Relaxed surfaces of Zr2N (I41/amd)

Miller indices refer to the conventional cell with roughly a = 4.5 Å, c = 9.6 Å. A slab's termination, or an adsorbate's site, needn't be the most stable one. Unless it was free, the lattice is the bulk crystal's, which may come from another functional.

A (112) slab (8 N and 16 Zr atoms), relaxed in RPBE with the first 12 atoms held:
24
Lattice="5.8162 0 0 0 6.4445 0 0 0 24.4839" pbc="T T F"
Zr 4.883 1.625 6.333
Zr 1.975 6.431 6.333
Zr 2.147 3.248 6.48
Zr 5.055 4.807 6.48
N 4.033 3.217 7.695
N 1.125 4.839 7.695
Zr 0.088 3.222 8.933
Zr 2.996 4.833 8.933
Zr 0.373 0 9.123
Zr 3.281 1.611 9.123
N 2.246 0 10.369
N 5.154 1.611 10.369
Zr 1.212 1.623 11.589
Zr 4.121 6.433 11.589
Zr 4.393 3.198 11.814
Zr 1.485 4.858 11.814
N 0.451 3.208 13.06
N 3.359 4.847 13.06
Zr 2.264 3.229 14.304
Zr 5.172 4.827 14.304
Zr 2.539 0.013 14.588
Zr 5.448 1.598 14.588
N 1.501 1.63 15.374
N 4.409 6.426 15.374

A (112) slab (8 N and 16 Zr atoms), relaxed in RPBE with the first 12 atoms held:
24
Lattice="5.8162 0 0 0 6.4445 0 0 0 24.4839" pbc="T T F"
N 1.5 1.626 6.611
N 4.408 6.429 6.611
Zr 2.536 0.004 7.39
Zr 5.444 1.607 7.39
Zr 2.272 3.223 7.68
Zr 5.181 4.832 7.68
N 0.461 3.222 8.933
N 3.369 4.833 8.933
Zr 4.404 3.222 10.179
Zr 1.496 4.833 10.179
Zr 4.119 0 10.369
Zr 1.211 1.611 10.369
N 2.248 0.003 11.59
N 5.156 1.608 11.59
Zr 0.386 0.021 12.88
Zr 3.294 1.59 12.88
Zr 0.123 3.225 13.025
Zr 3.031 4.831 13.025
N 4.065 3.219 14.273
N 1.157 4.836 14.273
Zr 2.176 3.245 15.484
Zr 5.084 4.81 15.484
Zr 4.92 1.633 15.643
Zr 2.012 6.423 15.643

A (112) slab with H added as an adsorbate (1 H, 16 N and 32 Zr atoms), relaxed in RPBE with the first 24 atoms held:
49
Lattice="5.8162 6.4445 0 -5.8162 6.4445 0 0 0 24.4839" pbc="T T F"
N -1.408 6.429 6.611
N 4.408 6.429 6.611
N -4.316 8.071 6.611
N 1.5 8.071 6.611
Zr -0.372 1.607 7.39
Zr -3.281 6.449 7.39
Zr 2.536 6.449 7.39
Zr -0.372 8.051 7.39
Zr 2.272 3.223 7.68
Zr -0.636 4.832 7.68
Zr 2.272 9.668 7.68
Zr -0.636 11.277 7.68
N 0.461 3.222 8.933
N -2.447 4.833 8.933
N 3.369 4.833 8.933
N 0.461 9.667 8.933
Zr -1.412 3.222 10.179
Zr -4.32 4.833 10.179
Zr 1.496 4.833 10.179
Zr -1.412 9.667 10.179
Zr 1.211 1.611 10.369
Zr -1.698 6.444 10.369
Zr 4.119 6.444 10.369
Zr 1.211 8.056 10.369
N -0.658 1.61 11.596
N -3.57 6.446 11.596
N 2.25 6.448 11.587
N -0.659 8.052 11.583
Zr -5.43 6.463 12.885
Zr 0.384 6.455 12.871
Zr -2.519 8.039 12.876
Zr 3.294 8.036 12.877
Zr 0.122 3.232 13.03
Zr -2.782 4.834 13.033
Zr 3.033 4.838 13.027
Zr 0.127 9.661 13.03
N -1.752 3.212 14.272
N 1.166 4.827 14.288
N -1.751 9.665 14.271
N 1.153 11.271 14.276
Zr 2.194 3.232 15.474
Zr -0.734 4.826 15.501
Zr 2.208 9.697 15.494
Zr -0.728 11.217 15.496
Zr -0.868 1.65 15.645
Zr 2.009 6.434 15.629
Zr -0.871 7.985 15.6
Zr -3.811 6.403 15.662
H 0.162 6.394 16.628

A (112) slab with H added as an adsorbate (1 H, 16 N and 32 Zr atoms), relaxed in RPBE with the first 24 atoms held:
49
Lattice="5.8162 6.4445 0 -5.8162 6.4445 0 0 0 24.4839" pbc="T T F"
N -1.408 6.429 6.611
N 4.408 6.429 6.611
N -4.316 8.071 6.611
N 1.5 8.071 6.611
Zr -0.372 1.607 7.39
Zr -3.281 6.449 7.39
Zr 2.536 6.449 7.39
Zr -0.372 8.051 7.39
Zr 2.272 3.223 7.68
Zr -0.636 4.832 7.68
Zr 2.272 9.668 7.68
Zr -0.636 11.277 7.68
N 0.461 3.222 8.933
N -2.447 4.833 8.933
N 3.369 4.833 8.933
N 0.461 9.667 8.933
Zr -1.412 3.222 10.179
Zr -4.32 4.833 10.179
Zr 1.496 4.833 10.179
Zr -1.412 9.667 10.179
Zr 1.211 1.611 10.369
Zr -1.698 6.444 10.369
Zr 4.119 6.444 10.369
Zr 1.211 8.056 10.369
N -0.659 1.605 11.594
N -3.572 6.447 11.599
N 2.25 6.448 11.589
N -0.657 8.052 11.59
Zr -5.416 6.489 12.912
Zr 0.397 6.477 12.889
Zr -2.521 8.043 12.86
Zr 3.29 8.034 12.877
Zr 0.107 3.245 13.004
Zr -2.792 4.83 13.028
Zr 3.027 4.826 13.022
Zr 0.118 9.689 13.017
N -1.742 3.221 14.276
N 1.14 4.827 14.279
N -1.753 9.658 14.275
N 1.145 11.296 14.291
Zr 2.126 3.204 15.446
Zr 2.151 9.653 15.448
Zr -0.751 4.829 15.501
Zr -0.753 11.244 15.502
Zr -0.9 1.654 15.647
Zr 2.075 6.397 15.632
Zr -0.942 8.042 15.607
Zr -3.726 6.33 15.713
H -1.765 6.372 16.632
